Relaxed point defects in Be2GeSiP4 (I-4)

Each is one defect in a periodic cell, named by the atoms that it adds and removes. Nearby atoms may have rearranged, and its site needn't be the most stable one. Unless it was free, the lattice is the bulk crystal's, which may come from another functional.

S in place of one P atom (Be12Ge6P23SSi6, charge -1), relaxed in r2SCAN:
48
Lattice="2.5759 -7.7277 -5.1481 2.5759 7.7277 -5.1481 7.7277 -2.5759 5.1481" pbc="T T T"
Be 5.114 -2.57 -7.737
Si 7.678 -0.015 -7.716
Be 5.167 2.517 -7.734
P 3.711 -3.701 -6.489
P 6.463 -1.405 -6.451
P 3.834 1.376 -6.443
Ge 5.781 -4.498 -5.865
Ge 5.134 5.11 -5.168
Be 2.596 -7.692 -5.112
Be 7.742 -2.58 -5.122
Ge 5.171 -0.007 -5.141
Ge 10.293 -0.001 -5.148
Be 2.584 2.578 -5.142
P 11.68 -3.798 -3.851
P 6.562 1.336 -3.853
S 3.819 -6.496 -3.806
P 6.544 -3.821 -3.788
P 3.769 -1.327 -3.835
P 8.922 -1.311 -3.817
P 3.771 3.823 -3.814
Be 7.723 -5.16 -2.588
Si 5.159 -2.586 -2.581
Si 10.3 -2.573 -2.57
Be 2.567 -0.012 -2.593
Be 7.715 0.006 -2.583
Si 10.301 2.574 -2.556
Be 7.726 5.141 -2.569
Si 5.14 2.547 -2.546
P 9.06 -9.112 -1.3
P 6.402 -6.346 -1.339
P 3.912 -3.971 -1.33
P 9.042 -3.968 -1.306
P 1.252 -1.182 -1.298
P 6.383 -1.18 -1.303
P 3.906 1.102 -1.328
P 9.046 1.185 -1.306
P 6.424 3.947 -1.301
Be 5.166 -5.156 -0.024
Be 10.274 -5.133 0.018
Ge 7.723 -2.566 -0.021
Be 5.133 -0.014 0.009
Ge 7.733 2.576 -0.004
P 9.115 -6.413 1.321
P 6.351 -3.901 1.306
P 3.922 -1.26 1.314
P 9.104 -1.249 1.31
P 6.329 1.252 1.301
Si 7.712 0.013 2.573

S in place of one P atom (Be12Ge6P23SSi6, atomic moments summing to 0.5 μB), loosely relaxed in r2SCAN:
48
Lattice="2.5759 -7.7277 -5.1481 2.5759 7.7277 -5.1481 7.7277 -2.5759 5.1481" pbc="T T T"
Be 5.161 -2.558 -7.77
Si 7.726 -0.048 -7.679
Be 5.121 2.571 -7.698
P 3.817 -3.698 -6.524
P 6.467 -1.409 -6.457
P 3.816 1.386 -6.456
Ge 5.177 -5.107 -5.279
Be 7.739 -2.586 -5.166
Ge 5.156 0.002 -5.159
P 6.528 -3.83 -3.874
P 11.682 -3.813 -3.86
P 6.571 1.337 -3.885
P 3.764 -1.318 -3.85
P 8.925 -1.32 -3.843
P 3.783 3.83 -3.842
S 3.738 -6.555 -3.711
Be 7.726 -5.152 -2.622
Si 5.158 -2.571 -2.608
Si 10.302 -2.572 -2.584
Be 2.585 0.015 -2.608
Be 7.73 0.009 -2.604
Si 5.191 2.575 -2.609
P 3.938 1.201 -1.384
P 9.077 -9.087 -1.319
P 6.415 -6.336 -1.35
P 3.91 -3.952 -1.34
P 9.035 -3.961 -1.339
P 1.275 -1.169 -1.321
P 6.401 -1.178 -1.337
P 9.057 1.197 -1.335
P 6.424 3.974 -1.338
Ge 7.727 -7.724 -0.014
Be 5.171 -5.141 -0.044
Be 10.302 -5.131 -0.037
Ge 2.58 -2.581 -0.017
Ge 7.728 -2.562 -0.028
Be 5.15 0.024 -0.044
Be 10.3 0.014 -0.01
Ge 7.733 2.58 -0.034
P 9.129 -6.398 1.287
P 6.357 -3.891 1.292
P 3.957 -1.225 1.287
P 9.108 -1.237 1.297
P 6.344 1.26 1.28
Si 7.733 0.032 2.549
Si 7.739 -5.139 2.566
Be 5.172 -2.562 2.556
Be 7.721 -2.578 5.14

S in place of one P atom (Be24Ge12P47SSi12, charge +1), relaxed in r2SCAN:
96
Lattice="-7.7277 -7.7277 -5.1481 7.7277 -7.7277 -5.1481 5.1518 -5.1518 10.2961" pbc="T T T"
S 1.254 -14.203 -8.982
Be -0.015 -12.866 -7.71
P -1.318 -14.072 -6.47
P 1.327 -11.691 -6.463
Ge 5.15 -10.303 -5.152
Be 7.714 -7.741 -5.153
Ge -0.005 -15.447 -5.134
Be 2.57 -12.873 -5.138
Ge -0.011 -10.305 -5.143
Be -2.567 -7.723 -5.144
Be 2.569 -7.727 -5.147
P -3.775 -8.979 -3.851
P 3.759 -16.777 -3.837
P 1.385 -14.13 -3.829
P -1.396 -11.624 -3.835
P 3.767 -11.62 -3.834
P 1.383 -8.986 -3.839
P 6.539 -8.979 -3.829
P -1.382 -6.474 -3.836
P 3.758 -6.473 -3.836
Be 2.575 -15.453 -2.57
Si -0.003 -12.873 -2.568
Si 5.152 -12.878 -2.574
Be -2.58 -10.301 -2.569
Be 2.573 -10.302 -2.574
Be 7.722 -10.314 -2.579
Si 0.002 -7.729 -2.572
Si 5.143 -7.726 -2.575
Be -2.565 -5.16 -2.572
Be 2.57 -5.15 -2.574
Si -5.115 -7.768 -2.53
P 1.25 -16.64 -1.314
P 3.896 -14.261 -1.314
P -3.902 -11.496 -1.317
P 1.252 -11.49 -1.313
P 6.402 -11.492 -1.312
P -1.255 -9.116 -1.314
P 3.896 -9.113 -1.313
P 9.034 -9.113 -1.316
P -3.906 -6.33 -1.311
P 1.251 -6.342 -1.316
P -1.254 -3.961 -1.311
P 3.898 -3.966 -1.314
Be 5.14 -15.441 0.009
Ge 2.572 -12.877 0.001
Ge 7.73 -12.873 0.001
Be -0.003 -10.306 -0.001
Be 5.15 -10.3 -0.001
Ge -2.573 -7.737 0.004
Ge 2.572 -7.727 -0.003
Be -0.003 -5.158 -0.002
Be 5.152 -5.15 -0.003
Ge 2.562 -2.591 -0.005
P 3.961 -16.712 1.308
P 1.19 -14.204 1.311
P 6.338 -14.192 1.311
P -1.195 -11.562 1.307
P 3.964 -11.559 1.31
P 9.116 -11.551 1.314
P 1.187 -9.052 1.311
P 6.337 -9.047 1.312
P -1.193 -6.41 1.313
P 3.96 -6.407 1.307
P 1.185 -3.906 1.312
Si 2.573 -15.452 2.583
Si 7.715 -15.435 2.582
Be -0.009 -12.885 2.566
Be 5.15 -12.873 2.579
Be 10.306 -12.879 2.576
Si -2.583 -10.313 2.564
Si 2.586 -10.295 2.564
Si 7.726 -10.298 2.575
Be 0.007 -7.727 2.572
Be 5.149 -7.723 2.573
Si 2.576 -5.155 2.574
P -1.324 -14.067 3.837
P 3.828 -14.068 3.835
P 8.98 -14.062 3.836
P 1.326 -11.705 3.827
P 6.476 -11.686 3.836
P 11.632 -11.685 3.848
P -1.35 -8.907 3.833
P 3.829 -8.917 3.834
P 1.32 -6.537 3.838
P 6.474 -6.538 3.833
Ge 5.153 -10.301 5.148
Ge 10.291 -10.301 5.149
Ge 0.063 -10.233 5.079
Be 2.575 -7.73 5.141
Be 7.724 -7.726 5.148
Ge 5.146 -5.159 5.142
Be 2.58 -2.579 5.144
P 1.387 -8.98 6.484
P 6.537 -8.978 6.462
P 3.757 -6.475 6.46
Si 5.144 -7.727 7.718
